Relaxed crystal structures

LaCd2Si2 (I4/mmm), relaxed in r2SCAN:
{"group": "I4/mmm", "cell": {"a": 4.316, "c": 11.753}, "sites": [["La", "2a", 0, 0, 0], ["Cd", "4d", 0, 0.5, 0.25], ["Si", "4e", 0, 0, 0.3991]]}

LaY2Si2 (I4/mmm), relaxed in r2SCAN:
{"group": "I4/mmm", "cell": {"a": 3.593, "c": 21.268}, "sites": [["La", "2a", 0, 0, 0], ["Si", "4d", 0, 0.5, 0.25], ["Y", "4e", 0, 0, 0.362]]}

LaMg2Si2 (I4/mmm), relaxed in r2SCAN:
{"group": "I4/mmm", "cell": {"a": 4.347, "c": 11.47}, "sites": [["La", "2a", 0, 0, 0], ["Mg", "4d", 0, 0.5, 0.25], ["Si", "4e", 0, 0, 0.3947]]}

LaHg2Si2 (I4/mmm), relaxed in r2SCAN:
{"group": "I4/mmm", "cell": {"a": 4.742, "c": 10.158}, "sites": [["La", "2a", 0, 0, 0], ["Si", "4d", 0, 0.5, 0.25], ["Hg", "4e", 0, 0, 0.3654]]}

LaCd2Si2 (I4/mmm), relaxed in r2SCAN:
{"group": "I4/mmm", "cell": {"a": 4.719, "c": 10.231}, "sites": [["La", "2a", 0, 0, 0], ["Si", "4d", 0, 0.5, 0.25], ["Cd", "4e", 0, 0, 0.3693]]}
